Relaxed surfaces of Sc3AgN (Pm-3m)

Miller indices refer to the conventional cell with roughly a = 4.4 Å. A slab's termination, or an adsorbate's site, needn't be the most stable one. Unless it was free, the lattice is the bulk crystal's, which may come from another functional.

A (310) slab (8 Ag, 8 N and 24 Sc atoms, net moment 4.1 μB), relaxed in r2SCAN with the first 15 atoms held:
40
Lattice="4.4216 0 0 0 13.9825 0 0 0 25.3869" pbc="T T F"
Ag 0 1.398 10.946
Sc 0 8.389 10.946
N 2.211 8.389 10.946
Sc 2.211 6.292 11.645
Sc 2.211 13.283 11.645
Sc 0 4.195 12.344
N 2.211 4.195 12.344
Ag 0 11.186 12.344
Sc 2.211 2.097 13.043
Sc 2.211 9.089 13.043
Sc 0 0 13.742
N 2.211 0 13.742
Ag 0 6.991 13.742
Sc 2.211 4.894 14.441
Sc 2.211 11.885 14.441
Sc 2.211 11.654 7.602
Sc 2.211 4.792 7.671
N 2.211 2.805 8.206
Sc 0 2.737 8.27
Ag 0 9.953 8.476
Sc 2.211 0.708 8.847
Sc 2.211 7.866 8.889
Ag 0 5.621 9.435
N 2.211 12.593 9.477
Sc 0 12.627 9.596
Sc 2.211 3.415 10.317
Sc 2.211 10.534 10.387
Sc 0 9.789 15.068
Ag 0 2.821 15.174
N 2.211 9.797 15.192
Sc 2.211 0.625 15.918
Sc 2.211 7.677 15.895
Ag 0 12.537 16.323
Sc 0 5.622 16.53
N 2.211 5.583 16.473
Sc 2.211 10.666 17.148
Sc 2.211 3.498 17.199
Ag 0 8.674 17.673
N 2.211 1.531 17.791
Sc 0 1.315 17.881
